Relaxed surfaces of PdSe2 (Pa-3)

Miller indices refer to the conventional cell with roughly a = 6.1 Å. A slab's termination, or an adsorbate's site, needn't be the most stable one. Unless it was free, the lattice is the bulk crystal's, which may come from another functional.

A (100) slab with H added as an adsorbate (1 H, 8 Pd and 16 Se atoms), relaxed in r2SCAN with the first 12 atoms held:
25
Lattice="6.2368 0 0 0 6.2368 0 0 0 25.0155" pbc="T T F"
Se 2.372 2.299 5.742
Se 0.746 5.417 5.742
Pd 0.048 3.067 6.476
Pd 3.071 6.186 6.476
Se 5.533 0.664 6.96
Se 3.822 3.783 6.96
Se 2.429 0.77 9.026
Se 0.69 3.888 9.026
Pd -0.001 0.068 9.652
Pd 3.119 3.187 9.652
Se 5.537 2.486 10.336
Se 3.819 5.605 10.336
Se 2.458 2.465 12.132
Se 0.696 5.563 12.113
Pd 3.116 0.057 12.802
Pd 0.044 3.134 12.831
Se 5.555 0.706 13.457
Se 3.867 3.851 13.466
Se 2.47 0.566 15.288
Se 0.912 3.573 15.489
Pd 0.16 5.959 15.942
Pd 3.362 2.831 15.972
Se 5.658 1.997 16.66
Se 4.329 4.977 17.079
H 5.196 4.259 18.052

A (100) slab with H added as an adsorbate (1 H, 8 Pd and 16 Se atoms), relaxed in r2SCAN with the first 12 atoms held:
25
Lattice="6.2368 0 0 0 6.2368 0 0 0 25.0155" pbc="T T F"
Se 2.372 2.299 5.742
Se 0.746 5.417 5.742
Pd 0.048 3.067 6.476
Pd 3.071 6.186 6.476
Se 5.533 0.664 6.96
Se 3.822 3.783 6.96
Se 2.429 0.77 9.026
Se 0.69 3.888 9.026
Pd -0.001 0.068 9.652
Pd 3.119 3.187 9.652
Se 5.537 2.486 10.336
Se 3.819 5.605 10.336
Se 2.421 2.465 12.133
Se 0.71 5.567 12.13
Pd 3.1 0.047 12.849
Pd 0.025 3.16 12.873
Se 3.809 3.873 13.439
Se 5.545 0.727 13.464
Se 2.421 0.695 15.412
Se 0.68 3.788 15.394
Pd 6.158 0.039 15.915
Pd 3.135 3.114 15.921
Se 5.458 2.408 16.686
Se 3.774 5.455 16.699
H 0.292 5.984 17.374

A (100) slab with H added as an adsorbate (1 H, 8 Pd and 16 Se atoms), relaxed in r2SCAN with the first 12 atoms held:
25
Lattice="6.2368 0 0 0 6.2368 0 0 0 25.0155" pbc="T T F"
Se 2.372 2.299 5.742
Se 0.746 5.417 5.742
Pd 0.048 3.067 6.476
Pd 3.071 6.186 6.476
Se 5.533 0.664 6.96
Se 3.822 3.783 6.96
Se 2.429 0.77 9.026
Se 0.69 3.888 9.026
Pd -0.001 0.068 9.652
Pd 3.119 3.187 9.652
Se 5.537 2.486 10.336
Se 3.819 5.605 10.336
Se 2.394 2.519 12.222
Se 0.668 5.629 12.232
Pd 3.109 0.087 12.849
Pd 6.198 3.219 12.907
Se 5.521 0.811 13.557
Se 3.767 3.918 13.553
H 2.612 0.486 14.443
Se 0.571 3.914 15.634
Se 2.212 0.854 16.069
Pd 6.027 0.08 16.168
Pd 3.025 3.239 16.196
Se 5.362 2.456 16.876
Se 3.784 5.498 16.985

A (100) slab with S added as an adsorbate (8 Pd, 1 S and 16 Se atoms), relaxed in r2SCAN with the first 12 atoms held:
25
Lattice="6.2368 0 0 0 6.2368 0 0 0 25.0155" pbc="T T F"
Se 2.372 2.299 5.742
Se 0.746 5.417 5.742
Pd 0.048 3.067 6.476
Pd 3.071 6.186 6.476
Se 5.533 0.664 6.96
Se 3.822 3.783 6.96
Se 2.429 0.77 9.026
Se 0.69 3.888 9.026
Pd -0.001 0.068 9.652
Pd 3.119 3.187 9.652
Se 5.537 2.486 10.336
Se 3.819 5.605 10.336
Se 2.414 2.426 12.083
Se 0.719 5.544 12.111
Pd 3.157 0.01 12.816
Pd 0.004 3.115 12.829
Se 3.791 3.82 13.421
Se 5.572 0.673 13.505
Se 2.56 0.724 15.18
Se 0.525 3.748 15.297
Pd 0.103 0.037 15.808
Pd 2.987 3.095 15.85
Se 5.319 2.338 16.605
Se 3.129 5.283 17.072
S 1.154 5.803 17.859

A (100) slab with S added as an adsorbate (8 Pd, 1 S and 16 Se atoms), relaxed in r2SCAN with the first 12 atoms held:
25
Lattice="6.2368 0 0 0 6.2368 0 0 0 25.0155" pbc="T T F"
Se 2.372 2.299 5.742
Se 0.746 5.417 5.742
Pd 0.048 3.067 6.476
Pd 3.071 6.186 6.476
Se 5.533 0.664 6.96
Se 3.822 3.783 6.96
Se 2.429 0.77 9.026
Se 0.69 3.888 9.026
Pd -0.001 0.068 9.652
Pd 3.119 3.187 9.652
Se 5.537 2.486 10.336
Se 3.819 5.605 10.336
Se 2.443 2.465 12.15
Se 0.707 5.579 12.142
Pd 0.027 3.149 12.837
Pd 3.123 0.041 12.859
Se 5.56 0.731 13.475
Se 3.847 3.852 13.459
Se 2.401 0.656 15.4
Se 0.734 3.709 15.508
Pd 3.202 2.956 16.005
Pd 0.028 6.137 15.975
Se 3.999 5.29 16.689
Se 5.546 2.243 16.772
S 3.74 5.683 18.7

A (100) slab (8 Pd and 16 Se atoms), relaxed in r2SCAN with the first 12 atoms held:
24
Lattice="6.2368 0 0 0 6.2368 0 0 0 25.0155" pbc="T T F"
Se 2.372 2.299 5.742
Se 0.746 5.417 5.742
Pd 0.048 3.067 6.476
Pd 3.071 6.186 6.476
Se 5.533 0.664 6.96
Se 3.822 3.783 6.96
Se 2.429 0.77 9.026
Se 0.69 3.888 9.026
Pd -0.001 0.068 9.652
Pd 3.119 3.187 9.652
Se 5.537 2.486 10.336
Se 3.819 5.605 10.336
Se 2.422 2.491 12.185
Se 0.7 5.61 12.181
Pd 3.122 0.074 12.863
Pd 0.003 3.193 12.863
Se 5.547 0.775 13.493
Se 3.815 3.895 13.492
Se 2.414 0.675 15.563
Se 0.707 3.795 15.561
Pd 3.163 3.078 16.053
Pd 6.194 6.196 16.056
Se 5.487 2.312 16.781
Se 3.87 5.43 16.784

A (100) slab with O added as an adsorbate (1 O, 8 Pd and 16 Se atoms), relaxed in r2SCAN with the first 12 atoms held:
25
Lattice="6.2368 0 0 0 6.2368 0 0 0 25.0155" pbc="T T F"
Se 2.372 2.299 5.742
Se 0.746 5.417 5.742
Pd 0.048 3.067 6.476
Pd 3.071 6.186 6.476
Se 5.533 0.664 6.96
Se 3.822 3.783 6.96
Se 2.429 0.77 9.026
Se 0.69 3.888 9.026
Pd -0.001 0.068 9.652
Pd 3.119 3.187 9.652
Se 5.537 2.486 10.336
Se 3.819 5.605 10.336
Se 2.443 2.477 12.187
Se 0.694 5.612 12.165
Pd 3.135 0.065 12.863
Pd 0.029 3.189 12.854
Se 5.558 0.772 13.502
Se 3.857 3.889 13.484
Se 2.454 0.719 15.413
Se 0.756 3.896 15.536
Pd 3.16 3.112 16.03
Pd 0.189 0.096 16.128
Se 5.583 2.454 16.803
Se 3.293 5.325 17.102
O 4.896 5.797 17.413

A (100) slab with O added as an adsorbate (1 O, 8 Pd and 16 Se atoms), relaxed in r2SCAN with the first 12 atoms held:
25
Lattice="6.2368 0 0 0 6.2368 0 0 0 25.0155" pbc="T T F"
Se 2.372 2.299 5.742
Se 0.746 5.417 5.742
Pd 0.048 3.067 6.476
Pd 3.071 6.186 6.476
Se 5.533 0.664 6.96
Se 3.822 3.783 6.96
Se 2.429 0.77 9.026
Se 0.69 3.888 9.026
Pd -0.001 0.068 9.652
Pd 3.119 3.187 9.652
Se 5.537 2.486 10.336
Se 3.819 5.605 10.336
Se 2.439 2.464 12.155
Se 0.709 5.581 12.154
Pd 0.023 3.151 12.84
Pd 3.124 0.042 12.866
Se 5.557 0.738 13.481
Se 3.845 3.855 13.458
Se 2.392 0.662 15.432
Se 0.714 3.721 15.539
Pd 3.185 2.982 16.027
Pd 6.231 6.144 15.997
Se 3.976 5.302 16.666
Se 5.518 2.255 16.798
O 3.762 5.6 18.255

A (100) slab with O2H added as an adsorbate (1 H, 2 O, 8 Pd and 16 Se atoms), relaxed in r2SCAN with the first 12 atoms held:
27
Lattice="6.2368 0 0 0 6.2368 0 0 0 25.0155" pbc="T T F"
Se 2.372 2.299 5.742
Se 0.746 5.417 5.742
Pd 0.048 3.067 6.476
Pd 3.071 6.186 6.476
Se 5.533 0.664 6.96
Se 3.822 3.783 6.96
Se 2.429 0.77 9.026
Se 0.69 3.888 9.026
Pd -0.001 0.068 9.652
Pd 3.119 3.187 9.652
Se 5.537 2.486 10.336
Se 3.819 5.605 10.336
Se 2.422 2.444 12.142
Se 0.698 5.567 12.109
Pd 0.011 3.15 12.825
Pd 3.102 0.016 12.862
Se 5.553 0.736 13.415
Se 3.799 3.817 13.538
Se 2.473 0.658 15.343
Se 0.704 3.82 15.334
Pd 3.186 3.164 15.922
Pd 0.02 6.231 15.889
Se 5.635 2.351 16.648
Se 3.929 5.563 16.657
O 2.784 2.605 17.826
H 1.174 3.31 18.458
O 2.105 3.578 18.562

A (100) slab with O2H added as an adsorbate (1 H, 2 O, 8 Pd and 16 Se atoms), relaxed in r2SCAN with the first 12 atoms held:
27
Lattice="6.2368 0 0 0 6.2368 0 0 0 25.0155" pbc="T T F"
Se 2.372 2.299 5.742
Se 0.746 5.417 5.742
Pd 0.048 3.067 6.476
Pd 3.071 6.186 6.476
Se 5.533 0.664 6.96
Se 3.822 3.783 6.96
Se 2.429 0.77 9.026
Se 0.69 3.888 9.026
Pd -0.001 0.068 9.652
Pd 3.119 3.187 9.652
Se 5.537 2.486 10.336
Se 3.819 5.605 10.336
Se 2.454 2.464 12.143
Se 0.701 5.566 12.111
Pd 3.122 0.049 12.802
Pd 0.04 3.137 12.835
Se 5.558 0.709 13.452
Se 3.863 3.849 13.478
Se 2.497 0.534 15.327
Se 0.875 3.626 15.497
Pd 0.107 6 15.921
Pd 3.358 2.884 15.966
Se 5.636 2.058 16.664
Se 4.204 5.104 16.953
O 5.355 4.555 18.374
H 4.791 2.94 19.148
O 4.57 3.864 19.354
